Relaxed structures: Fm-3m NaCl(100) on Im-3 IrP3(110)

6 cells of NaCl(100) on 2 of IrP3(110), with [011] along [001]; the film is strained by +2.1% and −3.7% in the plane and +0.5% along its normal. The learned potential PET-MAD placed the film on the substrate, for up to three pairs of terminations. DFT then relaxed up to 6 Å on each side of the interface, with the rest of the substrate held and the rest of the film rigid, and the same atoms of each slab alone.

The interface (42 Cl, 32 Ir, 42 Na and 96 P atoms), relaxed in r2SCAN+rVV10:
212
Lattice="4.63 6.5479 0 -9.2601 6.5479 0 0 0 56" pbc="T T F"
Ir -5.734 6.607 7.334
Ir 1.211 6.607 7.334
P -2.92 3.401 7.947
P -6.832 8.446 7.873
P 0.113 8.446 7.873
P -5.235 9.949 7.947
P -6.838 4.897 8.265
P 0.107 4.897 8.265
P -1.164 2.177 9.142
P -3.479 8.725 9.142
P -4.564 6.794 9.15
P 2.382 6.794 9.15
P -8.208 5.834 9.803
P -1.263 5.834 9.803
Ir 1.155 1.664 9.86
P -5.569 3.976 9.938
P 1.376 3.976 9.938
Ir -3.417 4.891 9.9
Ir -1.16 8.212 9.86
Ir -5.732 11.438 9.9
P -2.391 3.036 10.809
P -6.005 7.76 10.756
P 0.941 7.76 10.756
P -4.706 9.584 10.809
P -6.896 4.879 11.497
P 0.049 4.879 11.497
P 0.033 1.418 11.926
P -3.629 6.042 11.928
P 3.316 6.042 11.928
P -2.282 7.966 11.926
Ir -1.157 3.274 12.737
Ir -5.788 6.548 12.737
Ir 1.157 6.548 12.737
Ir -3.473 9.822 12.737
P -2.346 5.139 13.526
P -7.942 7.047 13.526
P -0.997 7.047 13.526
P -4.661 11.686 13.526
P -2.346 1.659 13.958
P -4.661 8.207 13.958
P 0.031 3.523 14.746
P -5.627 5.344 14.746
P 1.318 5.344 14.746
P -2.284 10.071 14.746
P -3.633 2.569 15.535
P -5.948 9.117 15.535
P -0.997 0.705 15.61
Ir 1.157 1.637 15.573
Ir -3.473 4.911 15.573
Ir 3.473 4.911 15.573
P -3.312 7.253 15.61
Ir -1.157 8.185 15.573
P -1.318 4.478 16.399
P -6.976 6.298 16.399
P -0.031 6.298 16.399
P -3.633 11.025 16.399
P -2.284 1.615 17.187
P -4.599 8.163 17.187
P 0.997 2.775 17.619
P -4.599 4.683 17.619
P 2.346 4.683 17.619
P -1.318 9.323 17.619
Ir -1.157 3.274 18.408
Ir -5.788 6.548 18.408
Ir 1.157 6.548 18.408
Ir -3.473 9.822 18.408
P -3.312 3.773 19.196
P -6.976 8.412 19.196
P -0.031 8.412 19.196
P -5.627 10.321 19.196
P -6.976 4.933 19.628
P -0.031 4.933 19.628
P -0.997 2.07 20.417
P -4.599 6.797 20.417
P 2.346 6.797 20.417
P -3.312 8.618 20.417
Ir 1.157 1.637 21.243
Ir -3.473 4.911 21.243
Ir 3.473 4.911 21.243
P -8.264 5.843 21.205
P -1.318 5.843 21.205
Ir -1.157 8.185 21.243
P -5.627 3.979 21.281
P 1.318 3.979 21.281
P -2.346 3.025 22.069
P -5.949 7.751 22.069
P 0.997 7.751 22.069
P -4.661 9.572 22.069
P -6.914 4.889 22.858
P 0.031 4.889 22.858
P 0.031 1.409 23.29
P -3.633 6.049 23.29
P 3.312 6.049 23.29
P -2.284 7.957 23.29
Ir -1.16 3.268 24.09
Ir -5.786 6.545 24.058
Ir 1.155 6.547 24.069
Ir -3.47 9.814 24.076
P -2.339 5.149 24.898
P -7.944 7.04 24.887
P -0.999 7.047 24.902
P -4.656 11.694 24.882
P -2.368 1.674 25.32
P -4.673 8.215 25.296
P -5.598 5.295 25.993
P 1.32 5.299 26.015
P 0.023 3.464 26.104
P -2.263 10.014 26.063
P -3.637 2.622 26.917
Ir -3.505 4.957 26.946
Ir 3.44 4.952 26.927
P -5.96 9.163 26.866
P -1.039 0.759 27.014
P -3.352 7.316 26.998
Ir -8.079 8.178 26.954
Ir -1.149 8.197 26.97
P -6.812 6.173 27.66
P 0.1 6.171 27.686
P -3.626 11.018 27.67
P -1.34 4.462 27.781
P -4.684 8.307 28.531
P -2.343 1.736 28.574
P -5.073 5.007 28.843
P 1.873 4.984 28.838
P 1.055 2.929 28.953
P -1.37 9.514 28.983
Ir -3.523 9.929 29.573
Ir -1.065 3.267 29.653
Na -3.746 6.786 31.353
Cl -3.004 4.11 31.553
Na 1.597 7.845 31.661
Na -6.825 9.099 31.709
Cl -0.359 2.089 31.879
Cl -6.429 6.385 31.945
Cl -4.036 9.656 31.947
Na -1.138 10.222 31.879
Cl -1.058 7.452 31.959
Na -4.452 12.455 31.962
Na -0.435 4.915 32.179
Cl 2.212 5.261 32.196
Na -3.251 4.219 34.693
Na -6.33 6.418 34.696
Cl -3.653 6.92 34.673
Na -0.975 7.503 34.709
Cl 1.732 8.058 34.691
Cl -6.754 9.118 34.699
Cl -1.317 10.231 34.678
Cl -4.395 12.403 34.75
Na -0.199 2.027 34.75
Cl -0.571 4.753 34.817
Na 2.161 5.319 34.826
Na -4.038 9.643 34.761
Cl -0.178 2.034 37.525
Cl -3.264 4.217 37.525
Na -0.564 4.762 37.525
Cl 2.137 5.308 37.525
Cl -6.351 6.399 37.525
Na -3.65 6.945 37.525
Cl -0.949 7.491 37.525
Na 1.752 8.036 37.525
Na -6.737 9.128 37.525
Cl -4.036 9.673 37.525
Na -1.335 10.219 37.525
Na -4.422 12.402 37.525
Na -0.178 2.034 40.314
Na -3.264 4.217 40.314
Cl -0.564 4.762 40.314
Na 2.137 5.308 40.314
Na -6.351 6.399 40.314
Cl -3.65 6.945 40.314
Na -0.949 7.491 40.314
Cl 1.752 8.036 40.314
Cl -6.737 9.128 40.314
Na -4.036 9.673 40.314
Cl -1.335 10.219 40.314
Cl -4.422 12.402 40.314
Cl -0.178 2.034 43.103
Cl -3.264 4.217 43.103
Na -0.564 4.762 43.103
Cl 2.137 5.308 43.103
Cl -6.351 6.399 43.103
Na -3.65 6.945 43.103
Cl -0.949 7.491 43.103
Na 1.752 8.036 43.103
Na -6.737 9.128 43.103
Cl -4.036 9.673 43.103
Na -1.335 10.219 43.103
Na -4.422 12.402 43.103
Na -0.167 2.042 45.908
Na -3.254 4.224 45.908
Cl -0.561 4.764 45.878
Na 2.148 5.315 45.908
Na -6.341 6.407 45.908
Cl -3.647 6.947 45.878
Na -0.939 7.498 45.908
Cl 1.754 8.038 45.878
Cl -6.734 9.13 45.878
Na -4.026 9.681 45.908
Cl -1.332 10.221 45.878
Cl -4.419 12.404 45.878
Na -0.561 4.765 48.623
Na -3.648 6.948 48.623
Na 1.754 8.039 48.623
Na -6.735 9.131 48.623
Na -1.333 10.222 48.623
Na -4.42 12.405 48.623
Cl -0.176 2.035 48.731
Cl -3.263 4.218 48.731
Cl 2.139 5.309 48.731
Cl -6.349 6.401 48.731
Cl -0.948 7.492 48.731
Cl -4.034 9.675 48.731

The strained slab of Fm-3m NaCl(100) alone (42 Cl and 42 Na atoms), relaxed in r2SCAN+rVV10:
84
Lattice="4.63 6.5479 0 -9.2601 6.5479 0 0 0 30.24" pbc="T T F"
Cl -0.164 2.062 6.709
Cl -3.249 4.241 6.706
Cl 2.155 5.338 6.704
Cl -6.339 6.423 6.706
Cl -0.938 7.518 6.71
Cl -4.025 9.697 6.708
Na -0.547 4.79 6.82
Na -3.637 6.969 6.815
Na 1.766 8.065 6.815
Na -6.725 9.153 6.813
Na -1.322 10.243 6.816
Na -4.411 12.427 6.816
Na -0.163 2.057 9.521
Na -3.252 4.244 9.516
Na 2.153 5.337 9.514
Na -6.338 6.428 9.515
Na -0.935 7.518 9.517
Na -4.024 9.697 9.517
Cl -0.548 4.791 9.555
Cl -3.64 6.968 9.554
Cl 1.766 8.063 9.554
Cl -6.723 9.156 9.552
Cl -1.322 10.245 9.554
Cl -4.407 12.427 9.553
Cl -0.164 2.058 12.329
Cl -3.251 4.241 12.329
Na -0.55 4.787 12.329
Cl 2.151 5.332 12.329
Cl -6.337 6.423 12.329
Na -3.637 6.969 12.329
Cl -0.936 7.515 12.329
Na 1.765 8.06 12.329
Na -6.723 9.152 12.329
Cl -4.022 9.697 12.329
Na -1.322 10.243 12.329
Na -4.408 12.426 12.329
Na -0.164 2.058 15.118
Na -3.251 4.241 15.118
Cl -0.55 4.787 15.118
Na 2.151 5.332 15.118
Na -6.337 6.423 15.118
Cl -3.637 6.969 15.118
Na -0.936 7.515 15.118
Cl 1.765 8.06 15.118
Cl -6.723 9.152 15.118
Na -4.022 9.697 15.118
Cl -1.322 10.243 15.118
Cl -4.408 12.426 15.118
Cl -0.164 2.058 17.907
Cl -3.251 4.241 17.907
Na -0.55 4.787 17.907
Cl 2.151 5.332 17.907
Cl -6.337 6.423 17.907
Na -3.637 6.969 17.907
Cl -0.936 7.515 17.907
Na 1.765 8.06 17.907
Na -6.723 9.152 17.907
Cl -4.022 9.697 17.907
Na -1.322 10.243 17.907
Na -4.408 12.426 17.907
Na -0.154 2.066 20.712
Na -3.24 4.248 20.712
Cl -0.547 4.789 20.682
Na 2.161 5.339 20.712
Na -6.327 6.431 20.712
Cl -3.634 6.971 20.682
Na -0.925 7.522 20.712
Cl 1.768 8.062 20.682
Cl -6.72 9.154 20.682
Na -4.012 9.705 20.712
Cl -1.319 10.245 20.682
Cl -4.405 12.428 20.682
Na -0.548 4.79 23.427
Na -3.635 6.972 23.427
Na 1.767 8.063 23.427
Na -6.721 9.155 23.427
Na -1.32 10.246 23.427
Na -4.406 12.429 23.427
Cl -0.162 2.06 23.536
Cl -3.249 4.242 23.536
Cl 2.153 5.333 23.536
Cl -6.336 6.425 23.536
Cl -0.934 7.516 23.536
Cl -4.021 9.699 23.536
